Relaxed point defects in Cd2SnSiP4 (I-4)

Each is one defect in a periodic cell, named by the atoms that it adds and removes. Nearby atoms may have rearranged, and its site needn't be the most stable one. Unless it was free, the lattice is the bulk crystal's, which may come from another functional.

Rh in place of one Si atom (Cd12P24RhSi5Sn6, charge -1), relaxed in r2SCAN:
48
Lattice="2.905 -8.7151 -5.527 2.905 8.7151 -5.527 8.7151 -2.905 5.527" pbc="T T T"
Cd 5.806 0.011 -11.026
Cd 5.908 -2.94 -8.313
Cd 5.789 2.912 -8.235
P 4.273 -4.494 -7.036
P 7.415 -1.288 -6.998
P 4.224 1.27 -6.982
Sn 5.794 -5.893 -5.58
Cd 8.745 -2.934 -5.546
Sn 5.835 0.012 -5.485
Cd 2.929 2.925 -5.502
Cd 8.673 2.888 -5.511
Sn 5.793 5.778 -5.472
P 7.082 -4.267 -4.107
P 4.5 -1.592 -4.061
P 4.494 -7.374 -4.007
P 12.954 -4.25 -4.01
P 10.33 -1.58 -4.045
P 7.023 1.662 -3.989
P 4.609 4.118 -3.992
Si 5.818 -8.708 -2.762
Cd 8.714 -5.809 -2.808
Si 5.794 -2.933 -2.807
Si 11.632 -2.916 -2.755
Cd 2.763 -0.133 -2.754
Cd 8.66 0.017 -2.811
Si 11.582 2.874 -2.765
Rh 5.823 2.898 -2.528
P 4.33 1.457 -1.599
P 7.297 4.349 -1.571
P 10.365 -9.925 -1.459
P 7.148 -7.404 -1.475
P 4.477 -4.184 -1.472
P 10.28 -4.206 -1.494
P 7.125 -1.627 -1.521
P 10.26 1.578 -1.487
P 1.254 -1.681 -1.431
Cd 5.792 0.024 -0.063
Sn 8.714 -8.708 0.002
Cd 11.621 -5.827 -0.018
Sn 8.699 -2.901 -0.03
Sn 8.742 2.982 -0.044
P 7.436 1.357 1.41
P 10.004 -7.14 1.486
P 7.412 -4.477 1.472
P 4.208 -1.297 1.468
P 10.003 -1.336 1.466
Si 8.741 0.053 2.721
Cd 5.937 -2.771 2.772

Rh in place of one Si atom (Cd12P24RhSi5Sn6, charge +1), relaxed in r2SCAN:
48
Lattice="2.905 -8.7151 -5.527 2.905 8.7151 -5.527 8.7151 -2.905 5.527" pbc="T T T"
Cd 5.798 0.011 -11.031
Cd 5.77 -2.903 -8.284
Si 8.697 0.01 -8.285
Cd 5.787 2.928 -8.257
P 4.239 -4.511 -6.98
P 7.385 -1.318 -7.027
P 4.222 1.294 -6.993
Sn 5.792 -5.802 -5.483
Cd 2.905 -2.883 -5.503
Cd 8.694 -2.89 -5.492
Sn 5.814 -0.013 -5.539
P 10.333 -1.576 -4.056
P 7.115 1.582 -4.064
P 4.5 4.237 -4.071
P 4.488 -7.374 -4.018
P 7.099 -4.228 -4.025
P 12.896 -4.225 -4.045
P 4.527 -1.556 -4.029
Cd 2.918 0.005 -2.752
Cd 8.729 -0.01 -2.771
Rh 5.784 2.899 -2.791
Cd 8.705 -5.802 -2.746
Si 5.814 -2.888 -2.75
Si 11.606 -2.905 -2.737
P 10.288 -9.998 -1.459
P 7.136 -7.426 -1.467
P 4.477 -4.181 -1.47
P 10.276 -4.194 -1.459
P 1.311 -1.579 -1.477
P 7.147 -1.587 -1.469
P 10.266 1.639 -1.491
P 7.086 4.179 -1.49
P 4.507 1.634 -1.444
Sn 8.721 -8.698 0.011
Cd 5.839 -5.782 -0.022
Sn 2.886 -2.881 -0.021
Sn 8.718 -2.884 0.022
Cd 5.826 -0.027 0.046
Cd 11.56 -0.005 -0.018
Sn 8.703 2.908 0.019
P 10.002 -7.121 1.495
P 7.403 -4.452 1.5
P 4.174 -1.321 1.483
P 10.011 -1.315 1.519
P 7.414 1.342 1.501
Si 8.708 -5.789 2.762
Cd 5.797 -2.871 2.773
Si 8.71 0.011 2.787

Rh in place of one Si atom (Cd12P24RhSi5Sn6, charge +3), relaxed in r2SCAN:
48
Lattice="2.905 -8.7151 -5.527 2.905 8.7151 -5.527 8.7151 -2.905 5.527" pbc="T T T"
Cd 5.802 -0.004 -11.037
Cd 5.744 -2.909 -8.286
Si 8.71 -0.003 -8.287
Cd 5.805 2.897 -8.299
P 7.397 -1.346 -7.06
P 4.239 -4.537 -6.997
P 4.242 1.303 -7
Sn 5.839 -0.049 -5.556
Sn 5.793 -5.819 -5.504
Cd 2.92 -2.915 -5.517
Cd 8.703 -2.892 -5.5
Sn 11.633 0.004 -5.508
P 7.116 -4.243 -4.051
P 4.537 -1.581 -4.055
P 7.114 1.575 -4.071
P 4.508 4.231 -4.064
P 4.506 -7.399 -4.024
P 12.901 -4.215 -4.039
P 10.329 -1.594 -4.049
Cd 8.707 -5.82 -2.765
Si 5.836 -2.91 -2.767
Cd 2.918 -0.032 -2.789
Cd 8.755 -0.005 -2.76
Rh 5.792 2.892 -2.807
Si 11.607 -2.92 -2.716
P 7.104 4.185 -1.556
P 10.308 -9.997 -1.452
P 7.142 -7.442 -1.471
P 4.473 -4.198 -1.502
P 10.272 -4.225 -1.458
P 1.322 -1.578 -1.476
P 7.155 -1.601 -1.492
P 4.516 1.625 -1.475
P 10.271 1.646 -1.491
Cd 5.848 -5.799 -0.051
Sn 2.897 -2.881 -0.027
Sn 8.717 -2.903 0.008
Cd 5.844 -0.037 0.037
Cd 11.547 -0.014 -0.031
Sn 8.699 2.927 0.013
P 10.01 -7.128 1.501
P 7.407 -4.477 1.488
P 4.186 -1.321 1.467
P 10.017 -1.336 1.501
P 7.427 1.335 1.476
Cd 5.849 -2.839 2.736
Si 8.722 -5.787 2.771
Si 8.716 -0.006 2.767

Rh in place of one Si atom (Cd12P24RhSi5Sn6, charge -3, atomic moments summing to 1.3 μB), relaxed in r2SCAN:
48
Lattice="2.905 -8.7151 -5.527 2.905 8.7151 -5.527 8.7151 -2.905 5.527" pbc="T T T"
Cd 5.803 -0.004 -11.01
Cd 5.931 -2.986 -8.372
Si 8.726 -0.057 -8.292
Cd 5.768 2.917 -8.193
P 4.28 -4.505 -7.012
P 7.436 -1.365 -7.019
P 4.228 1.251 -6.942
Cd 8.664 2.847 -5.555
Sn 5.785 -5.935 -5.537
Cd 2.929 -2.901 -5.538
Cd 8.78 -2.938 -5.497
Sn 5.924 0 -5.507
Sn 5.688 5.789 -5.502
P 7.058 -4.257 -4.086
P 4.515 -1.552 -4.06
P 4.568 4.118 -4.061
P 12.968 -4.254 -3.961
P 10.363 -1.56 -4.011
P 7.056 1.641 -4.041
P 4.47 -7.402 -3.943
Cd 8.642 0.038 -2.878
Cd 8.723 -5.805 -2.828
Si 5.782 -2.916 -2.795
Si 11.562 2.912 -2.792
Si 11.653 -2.907 -2.746
Cd 2.851 -0.016 -2.733
Rh 5.826 2.907 -2.602
P 10.358 -9.955 -1.469
P 7.165 -7.438 -1.514
P 4.459 -4.153 -1.461
P 10.279 -4.194 -1.493
P 1.251 -1.598 -1.524
P 7.129 -1.605 -1.525
P 4.392 1.52 -1.493
P 10.233 1.613 -1.533
P 7.243 4.294 -1.47
Sn 8.727 -8.713 -0.005
Sn 8.693 -2.878 -0.027
Cd 5.763 0 -0.019
Cd 11.618 0.076 -0.032
Sn 8.748 3.006 -0.024
P 7.387 -4.476 1.426
P 10.009 -1.306 1.45
P 7.456 1.345 1.423
P 10.004 -7.123 1.482
P 4.193 -1.369 1.472
Si 8.748 0.05 2.739
Cd 5.875 -2.866 2.831

Rh in place of one Si atom (Cd12P24RhSi5Sn6, charge -2, atomic moments summing to 0.7 μB), loosely relaxed in r2SCAN:
48
Lattice="2.905 -8.7151 -5.527 2.905 8.7151 -5.527 8.7151 -2.905 5.527" pbc="T T T"
Cd 5.811 0.009 -11.021
Cd 5.896 -2.927 -8.348
Si 8.728 -0.018 -8.293
Cd 5.772 2.914 -8.198
P 4.26 -4.482 -7.035
P 7.435 -1.328 -7.02
P 4.238 1.247 -6.943
Sn 5.756 -5.899 -5.563
Cd 8.761 -2.944 -5.534
Sn 5.916 0.008 -5.477
Cd 2.939 2.938 -5.498
Cd 8.679 2.851 -5.514
Sn 5.758 5.761 -5.447
P 7.06 -4.261 -4.105
P 4.513 -1.573 -4.066
P 4.474 -7.381 -3.966
P 12.942 -4.244 -4.013
P 10.355 -1.583 -4.035
P 7.063 1.641 -3.986
P 4.566 4.134 -3.955
Cd 8.676 0.017 -2.858
Cd 8.716 -5.803 -2.832
Si 5.782 -2.929 -2.798
Si 11.579 2.88 -2.771
Si 11.647 -2.909 -2.746
Cd 2.779 -0.114 -2.747
Rh 5.804 2.886 -2.524
P 4.297 1.497 -1.57
P 7.268 4.346 -1.551
P 10.366 -9.934 -1.469
P 7.165 -7.418 -1.503
P 4.474 -4.18 -1.451
P 10.275 -4.198 -1.499
P 7.128 -1.617 -1.533
P 10.273 1.57 -1.5
P 1.259 -1.676 -1.444
Cd 5.783 0.043 -0.086
Sn 8.751 2.996 -0.075
Sn 8.718 -8.713 -0.003
Cd 11.624 -5.81 -0.016
Sn 8.692 -2.891 -0.033
P 4.213 -1.302 1.448
P 7.449 1.363 1.392
P 10.007 -7.138 1.484
P 7.41 -4.478 1.458
P 10.002 -1.329 1.464
Si 8.739 0.06 2.719
Cd 5.913 -2.795 2.784

Rh in place of one Si atom (Cd12P24RhSi5Sn6, atomic moments summing to 0.6 μB), relaxed in r2SCAN:
48
Lattice="2.905 -8.7151 -5.527 2.905 8.7151 -5.527 8.7151 -2.905 5.527" pbc="T T T"
Cd 5.799 0.018 -11.024
Cd 5.833 -2.924 -8.295
Si 8.704 0.013 -8.279
Cd 5.785 2.926 -8.241
P 4.251 -4.502 -6.998
P 7.395 -1.304 -7.01
P 4.218 1.292 -6.982
Sn 5.792 -5.844 -5.523
Cd 2.905 -2.897 -5.514
Cd 8.716 -2.895 -5.502
Sn 5.817 -0.003 -5.518
Sn 11.616 0.017 -5.511
Sn 5.786 5.814 -5.512
P 7.088 -4.241 -4.058
P 4.487 -7.369 -4.005
P 12.927 -4.228 -4.015
P 4.514 -1.569 -4.039
P 10.328 -1.567 -4.034
P 7.063 1.617 -4.039
P 4.538 4.179 -4.049
Cd 8.709 -5.799 -2.77
Si 5.804 -2.905 -2.768
Cd 8.687 0.014 -2.783
Si 11.594 2.908 -2.761
Si 11.616 -2.905 -2.736
Cd 2.846 -0.054 -2.747
Rh 5.805 2.91 -2.679
P 10.317 -9.958 -1.453
P 7.14 -7.411 -1.467
P 4.474 -4.178 -1.464
P 10.275 -4.194 -1.465
P 1.28 -1.619 -1.453
P 7.134 -1.6 -1.484
P 4.415 1.548 -1.51
P 10.254 1.622 -1.486
P 7.189 4.277 -1.505
Cd 5.804 -5.8 -0.001
Sn 8.703 -2.889 0.008
Cd 5.805 -0.001 0.007
Cd 11.581 0.009 -0.002
Sn 8.725 2.96 -0.001
P 9.999 -7.125 1.497
P 7.399 -4.458 1.496
P 4.181 -1.308 1.484
P 10.002 -1.321 1.502
P 7.424 1.358 1.461
Cd 5.854 -2.819 2.786
Si 8.72 0.037 2.762

Rh in place of one Si atom (Cd12P24RhSi5Sn6, charge +2, atomic moments summing to 0.6 μB), relaxed in r2SCAN:
48
Lattice="2.905 -8.7151 -5.527 2.905 8.7151 -5.527 8.7151 -2.905 5.527" pbc="T T T"
Cd 5.802 0.013 -11.027
Cd 5.757 -2.896 -8.274
Si 8.704 0.013 -8.275
Cd 5.798 2.915 -8.272
P 4.24 -4.515 -6.982
P 7.392 -1.324 -7.034
P 4.231 1.308 -6.987
Sn 5.792 -5.801 -5.487
Cd 2.916 -2.891 -5.503
Cd 8.699 -2.879 -5.486
Sn 5.825 -0.025 -5.539
P 7.109 1.588 -4.057
P 4.504 4.243 -4.059
P 4.501 -7.379 -4.016
P 7.111 -4.23 -4.032
P 12.902 -4.211 -4.035
P 4.534 -1.562 -4.031
P 10.334 -1.577 -4.042
Si 5.828 -2.895 -2.751
Cd 2.917 -0.009 -2.764
Cd 8.746 0 -2.755
Rh 5.79 2.907 -2.786
Cd 8.708 -5.803 -2.745
Si 11.608 -2.906 -2.718
P 7.143 -7.426 -1.459
P 4.476 -4.185 -1.48
P 1.317 -1.572 -1.467
P 7.15 -1.586 -1.473
P 4.511 1.638 -1.453
P 10.271 1.653 -1.484
P 7.1 4.192 -1.51
P 10.298 -9.99 -1.447
P 10.277 -4.202 -1.449
Sn 8.727 -8.697 0.025
Cd 5.846 -5.785 -0.028
Sn 2.894 -2.875 -0.017
Sn 8.721 -2.885 0.022
Cd 11.553 -0.002 -0.016
Sn 8.706 2.925 0.028
Cd 5.835 -0.026 0.052
P 10.011 -7.116 1.505
P 7.407 -4.458 1.499
P 4.177 -1.314 1.486
P 10.015 -1.317 1.519
P 7.42 1.348 1.496
Si 8.718 -5.781 2.771
Cd 5.826 -2.845 2.759
Si 8.713 0.01 2.786
